Relaxed surfaces of CdSnIn3P5 (C2221)

Miller indices refer to the conventional cell with roughly a = 29.2 Å, b = 5.9 Å, c = 5.9 Å. A slab's termination, or an adsorbate's site, needn't be the most stable one. Unless it was free, the lattice is the bulk crystal's, which may come from another functional.

A (011) slab (10 Cd, 30 In, 50 P and 10 Sn atoms), relaxed in r2SCAN+rVV10:
100
Lattice="8.3363 0 0 0 29.2003 0 0 0 22.803" pbc="T T F"
P 8.331 5.803 6.782
P 4.185 11.652 6.82
P 8.284 17.442 7.023
P 4.213 17.46 7.01
P 0.071 23.298 7.026
P 4.091 23.298 7.022
P 4.177 29.103 6.991
P 8.322 11.555 7.134
P 8.326 29.195 7.053
P 4.17 5.781 7.174
In 1.975 7.008 7.645
In 6.359 7.019 7.648
In 2.148 12.806 7.626
Cd 2.077 18.691 7.633
Cd 6.248 24.488 7.632
In 2.127 1.17 7.679
In 6.207 1.201 7.666
In 6.187 12.856 7.655
Sn 6.25 18.646 7.683
Sn 2.082 24.529 7.707
Cd 8.333 4.614 9.101
Cd 4.167 10.413 9.102
In 4.16 16.197 9.248
In 8.312 27.876 9.249
P 2.066 3.093 9.314
P 6.267 3.09 9.332
Sn 4.167 4.491 9.336
P 2.09 8.895 9.314
P 6.246 8.901 9.323
Sn 0.002 10.308 9.326
P 2.092 14.704 9.285
In 0.003 16.174 9.258
P 6.25 20.565 9.265
In 0.012 22.028 9.256
In 4.152 22.027 9.252
P 2.08 26.416 9.326
P 6.251 26.377 9.319
In 4.187 27.871 9.253
P 6.239 14.714 9.358
P 2.081 20.54 9.359
P 0.015 0.101 11.398
P 4.147 0.101 11.405
In 2.081 1.615 11.402
In 6.249 1.579 11.402
P 4.164 5.923 11.439
P 8.335 5.923 11.364
In 2.081 7.417 11.402
In 6.249 7.413 11.402
P 0.011 11.728 11.441
P 4.151 11.728 11.362
In 2.081 13.249 11.402
In 6.249 13.196 11.402
P 0.017 17.612 11.401
P 4.146 17.612 11.402
Sn 2.081 19.078 11.402
Cd 6.249 19.097 11.402
P 4.218 23.449 11.399
P 8.281 23.449 11.404
Cd 2.081 24.881 11.402
Sn 6.249 24.956 11.402
P 6.26 14.714 13.445
P 2.081 20.54 13.444
P 2.096 3.093 13.489
P 6.232 3.09 13.471
Sn 8.332 4.491 13.467
P 2.072 8.895 13.489
P 6.253 8.901 13.48
Sn 4.16 10.308 13.477
P 2.07 14.704 13.518
In 4.16 16.174 13.545
P 6.249 20.565 13.538
In 4.151 22.028 13.547
P 2.083 26.416 13.477
P 6.248 26.377 13.484
In 0.002 16.197 13.555
In 0.011 22.027 13.551
In 4.187 27.876 13.554
In 8.312 27.871 13.55
Cd 4.166 4.614 13.702
Cd 8.332 10.413 13.701
In 2.036 1.17 15.124
In 6.292 1.201 15.137
In 6.311 12.856 15.148
Sn 6.249 18.646 15.12
Sn 2.081 24.529 15.096
In 2.188 7.008 15.158
In 6.14 7.019 15.155
In 2.014 12.806 15.177
Cd 2.085 18.691 15.17
Cd 6.251 24.488 15.171
P 8.329 5.781 15.629
P 4.177 11.555 15.669
P 4.173 29.195 15.75
P 4.215 17.442 15.78
P 8.286 17.46 15.793
P 0.072 23.298 15.781
P 4.091 23.298 15.777
P 8.322 29.103 15.812
P 4.168 5.803 16.021
P 8.314 11.652 15.983

A (510) slab (6 Cd, 18 In, 30 P and 6 Sn atoms), relaxed in r2SCAN+rVV10:
60
Lattice="5.8933 0 0 0 20.7468 0 0 0 24.8042" pbc="T T F"
P 4.324 9.293 6.9
P 4.438 17.589 6.899
P 4.263 5.04 7.034
P 4.317 13.428 6.957
P 4.41 0.898 7.062
Cd 5.554 7.199 7.547
In 5.561 11.314 7.63
In 5.608 3.061 7.728
In 5.569 15.457 7.67
Sn 5.593 19.575 7.721
In 3.086 9.212 9.106
Cd 3.078 17.533 9.149
In 3.002 0.951 9.232
Sn 3.055 5.148 9.222
In 3.037 13.359 9.176
P 1.553 7.161 9.253
P 1.57 11.284 9.318
P 1.577 15.471 9.335
P 1.615 3.056 9.35
P 1.561 19.598 9.351
P 4.48 0.904 11.338
P 4.502 5.093 11.313
P 4.474 9.24 11.3
P 4.508 13.387 11.314
P 4.549 17.488 11.297
Cd 0.079 3.006 11.425
In 0.112 7.185 11.384
In 0.096 11.284 11.415
Sn 0.102 15.415 11.403
In 0.086 19.593 11.477
In 3.033 17.514 13.327
Sn 3.049 0.945 13.401
In 3.042 5.076 13.389
In 3.059 9.175 13.42
Cd 3.025 13.354 13.379
P 1.561 2.973 13.49
P 1.527 7.12 13.505
P 1.556 11.267 13.491
P 1.533 15.456 13.466
P 1.602 19.619 13.507
P 4.524 0.889 15.469
P 4.516 5.077 15.486
P 4.562 13.304 15.454
P 4.507 17.509 15.454
In 0.09 3.001 15.629
P 4.499 9.199 15.552
Sn 0.108 11.213 15.583
In 0.055 15.409 15.572
In 0.14 7.148 15.698
Cd 0.131 19.574 15.655
In 2.623 0.903 17.134
In 2.662 13.299 17.076
Sn 2.646 17.532 17.084
In 2.614 5.046 17.174
Cd 2.607 9.161 17.257
P 1.463 15.462 17.742
P 1.37 2.932 17.847
P 1.317 11.32 17.771
P 1.377 7.068 17.905
P 1.491 19.518 17.905

A (601) slab (6 Cd, 18 In, 30 P and 6 Sn atoms), relaxed in r2SCAN+rVV10 with the first 22 atoms held:
60
Lattice="5.896 0 0 -2.948 22.9291 0 0 0 25.4204" pbc="T T F"
P 1.502 15.977 10.725
Sn 2.948 13.93 10.943
P 1.487 11.884 11.1
In 2.948 9.8 11.316
P 1.442 7.744 11.492
In 2.948 5.688 11.668
P 1.487 3.604 11.884
Sn 2.948 1.558 12.042
P -1.446 22.44 12.259
In 0 20.348 12.426
P -1.502 18.301 12.644
Cd 0 16.236 12.778
P -1.487 14.162 12.982
In 0 12.102 13.156
P 4.454 10.016 13.368
In 0 7.93 13.581
P 4.409 5.87 13.755
Cd 0 3.796 13.959
P 4.394 1.731 14.093
In 2.948 22.613 14.311
P 1.502 20.521 14.478
Sn 2.948 18.474 14.695
P 1.367 7.381 7.211
P 1.276 3.202 7.492
Sn 2.227 9.698 7.76
P -1.57 21.977 7.81
In 2.562 5.319 7.992
In 2.56 1.228 8.328
P -1.607 17.96 8.316
P 4.105 13.838 8.689
Sn -0.384 20.068 8.753
In -0.414 15.869 9.129
P 4.37 9.629 9.156
Cd -0.334 11.883 9.329
In -0.026 7.582 9.371
P 4.472 5.467 9.624
In 0.054 3.399 9.757
P 4.442 1.33 9.991
Cd 3.029 22.215 10.107
P 1.495 20.158 10.355
In 2.94 18.061 10.536
P 1.524 16.393 14.824
P 1.494 12.206 15.231
In 2.97 14.284 15.151
In 3.021 10.127 15.551
P 1.521 8.049 15.666
P 1.744 3.879 15.889
Sn 3.024 6.02 15.887
Cd -0.494 20.706 16.242
In 3.109 1.716 16.266
In -0.399 16.529 16.451
P 1.06 0.184 16.586
In -0.398 12.284 16.915
P -1.759 18.626 16.892
P -1.575 14.495 17.305
In -0.23 3.822 17.422
Cd -0.388 8.133 17.36
P 5.31 1.26 17.775
P 4.258 10.305 17.753
P 4.354 5.924 18.009

A (111) slab (6 Cd, 18 In, 30 P and 6 Sn atoms), relaxed in r2SCAN+rVV10 with the first 20 atoms held:
60
Lattice="8.3363 0 0 2.085 14.7481 0 0 0 26.1884" pbc="T T F"
P 4.161 4.898 11.316
P 8.337 4.885 11.402
In 2.081 6.349 11.567
In 6.249 6.338 11.566
P 4.153 10.661 12.189
P 8.345 10.662 12.177
In 2.081 12.14 12.394
In 6.249 12.093 12.387
P 2.074 1.729 13.025
P 6.255 1.732 13.001
Sn 8.333 3.141 13.215
Cd 4.164 3.194 13.222
P 2.124 7.5 13.841
P 6.205 7.501 13.833
Cd 8.333 8.904 14.037
Sn 4.164 8.957 14.045
P 6.271 13.279 14.639
P 2.058 13.272 14.684
In 6.248 0.005 14.872
In 4.164 14.706 14.865
P 8.328 5.385 6.87
P 4.167 5.358 7.179
P 4.178 11.222 7.699
In 1.984 6.457 7.842
In 6.342 6.469 7.843
P 8.325 11.118 7.933
In 2.145 12.279 8.641
P 2.085 2.29 8.748
P 6.237 2.268 8.736
In 6.187 12.307 8.667
Cd 8.32 3.788 8.946
Sn 4.168 3.647 9.056
P 2.084 8.133 9.738
P 6.248 8.135 9.748
Cd 4.165 9.654 9.76
Sn 8.336 9.533 9.891
In 6.25 0.656 10.643
P 2.094 13.918 10.554
P 6.237 13.918 10.608
In 2.079 0.683 10.655
P 8.331 4.378 15.414
P 4.168 4.252 15.568
In 2.126 5.774 15.736
In 6.204 5.779 15.734
P 4.172 10.068 16.308
P 8.329 10.102 16.322
In 2.101 11.525 16.579
In 6.231 11.548 16.568
Cd 8.334 2.4 16.945
P 2.155 1.165 17.169
P 6.179 1.165 17.195
Sn 4.164 2.709 17.593
Cd 4.17 7.967 17.725
Sn 8.329 8.003 17.651
P 2.013 6.692 18.136
P 6.319 6.681 18.141
In 8.312 13.748 18.487
In 4.187 13.781 18.504
P 6.238 12.427 18.989
P 2.092 12.484 18.961

A (401) slab (12 Cd, 36 In, 60 P and 12 Sn atoms), relaxed in r2SCAN+rVV10 with the first 46 atoms held:
120
Lattice="11.7919 0 0 -2.948 18.764 0 0 0 28.1366" pbc="T T F"
Cd 0 3.182 11.494
Cd 5.896 3.182 11.494
P 4.394 5.231 11.776
P 10.29 5.231 11.776
In 0 7.281 11.971
In 5.896 7.281 11.971
P -1.446 9.364 12.226
P 4.45 9.364 12.226
Sn 0 11.413 12.422
Sn 5.896 11.413 12.422
P -1.461 13.449 12.677
P 4.435 13.449 12.677
In 0 15.534 12.882
In 5.896 15.534 12.882
P -1.506 17.584 13.121
P 4.39 17.584 13.121
In 2.948 0.87 13.36
In 8.844 0.87 13.36
P 1.487 2.955 13.565
P 7.383 2.955 13.565
Sn 2.948 4.991 13.82
Sn 8.844 4.991 13.82
P 1.502 7.04 14.016
P 7.398 7.04 14.016
In 2.948 9.123 14.271
In 8.844 9.123 14.271
P 1.446 11.173 14.467
P 7.342 11.173 14.467
Cd 2.948 13.222 14.749
Cd 8.844 13.222 14.749
P 1.461 15.295 14.964
P 7.357 15.295 14.964
In 2.948 17.348 15.205
In 8.844 17.348 15.205
P 4.454 0.671 15.414
P 10.35 0.671 15.414
In 0 2.757 15.623
In 5.896 2.757 15.623
P 4.409 4.81 15.864
P 10.305 4.81 15.864
Cd 0 6.883 16.079
Cd 5.896 6.883 16.079
P 4.394 8.933 16.361
P 10.29 8.933 16.361
In 0 10.983 16.557
In 5.896 10.983 16.557
P 10.287 1.341 7.074
P 4.237 5.597 7.512
P 10.185 5.673 7.502
P 4.338 9.688 7.776
P 10.209 9.786 7.79
In -0.47 3.395 7.881
In 5.219 3.298 8.198
Sn 5.494 7.583 8.308
Sn -0.436 7.685 8.327
P 4.25 13.858 8.303
P -1.646 13.958 8.322
In 5.503 11.727 8.728
In -0.409 11.818 8.739
P -1.439 18.167 8.683
P 4.287 17.994 8.753
Sn 8.924 1.097 9.076
Sn 3.127 1.357 9.164
In -0.322 15.948 9.179
In 5.536 15.85 9.185
P 7.413 3.184 9.419
P 1.521 3.322 9.443
In 8.785 5.314 9.652
In 2.861 5.431 9.709
P 7.382 7.446 9.898
P 1.468 7.544 9.905
Cd 8.902 9.533 10.068
Cd 3.032 9.572 10.062
P 1.496 11.605 10.386
P 7.403 11.593 10.391
In 2.993 13.684 10.543
In 8.874 13.711 10.545
P 7.464 15.816 10.832
P 1.558 15.764 10.859
In 8.963 17.971 10.913
In 3.021 17.884 10.971
P 4.421 1.108 11.327
P 10.269 1.121 11.26
P 4.435 13.051 16.722
P -1.38 13.104 16.788
Sn 5.838 15.091 16.959
Sn 0.129 15.12 17.124
P -1.475 17.09 17.308
P 4.409 17.14 17.303
In 8.887 0.427 17.55
In 3.004 0.452 17.58
P 1.471 2.536 17.705
P 7.358 2.509 17.705
In 8.855 4.543 17.999
In 2.965 4.615 18.014
P 7.402 6.657 18.156
P 1.54 6.756 18.153
Sn 8.875 8.663 18.423
Sn 2.99 8.846 18.449
In 8.525 12.903 18.37
P 7.423 10.687 18.615
P 1.7 11.03 18.553
In 3.218 13.36 18.934
Cd 2.506 17.119 19.034
Cd 8.45 17.142 19.02
P 6.908 14.607 19.272
P 1.269 14.901 19.326
In 11.378 2.263 19.356
In 5.461 2.422 19.376
In -0.369 6.394 19.746
P 10.004 0.236 19.848
P 4.175 0.351 19.828
In 5.482 6.674 19.797
Cd 0.024 9.955 19.941
P 10.168 4.305 20.192
P 4.289 4.501 20.197
Cd 5.435 11.017 20.218
P 5.316 13.581 20.501
P 10.092 8.401 20.627
P 4.264 8.759 20.598

A (710) slab (6 Cd, 18 In, 30 P and 6 Sn atoms), relaxed in r2SCAN+rVV10 with the first 24 atoms held:
60
Lattice="5.8933 0 0 0 25.2785 0 0 0 24.2836" pbc="T T F"
Sn 2.947 8.319 10.283
P 4.416 20.97 10.276
P 1.469 10.335 10.602
Sn 0 22.985 10.595
In 2.947 12.384 10.924
P 4.453 25.015 10.961
In 0 1.813 11.295
P 1.473 14.423 11.309
In 2.947 16.487 11.619
P 4.386 3.837 11.652
Cd 0 5.882 11.942
P 1.477 18.542 11.994
P 4.424 7.949 12.29
Cd 2.947 20.609 12.342
P 1.44 22.654 12.631
In 0 10.005 12.665
P 4.42 12.069 12.975
In 2.947 24.678 12.989
P 1.507 1.476 13.323
In 0 14.108 13.36
Sn 2.947 3.506 13.688
P 4.416 16.157 13.682
P 1.469 5.522 14.007
Sn 0 18.172 14.001
P 4.357 4.508 7.435
P 2.342 14.242 7.576
P 1.43 18.957 7.701
Sn 5.171 2.146 7.788
P 4.081 8.632 8.056
In 2.69 16.76 8.095
In 5.488 6.554 8.367
P 1.196 23.191 8.383
In 2.52 21.043 8.616
P 4 13.091 8.671
Cd 5.422 10.6 8.868
P 1.429 2.122 9.171
In 0.136 14.613 9.169
Cd 2.617 25.11 9.187
In 2.92 4.164 9.535
P 4.634 16.773 9.667
P 1.528 6.263 9.94
In 0.038 18.919 9.87
P 4.475 20.229 14.343
In 2.985 7.573 14.414
P 1.687 9.719 14.616
In 5.867 22.328 14.749
Cd 5.564 1.381 15.096
In 3.082 11.878 15.114
P 4.376 24.369 15.113
Cd 2.475 15.892 15.416
P 1.053 13.401 15.612
In 5.467 5.448 15.667
P 4.142 3.3 15.901
In 2.541 19.938 15.917
In 5.636 9.731 16.189
P 1.134 17.859 16.227
Sn 2.224 24.346 16.496
P 4.376 7.534 16.583
P 5.289 12.249 16.708
P 1.41 21.984 16.848
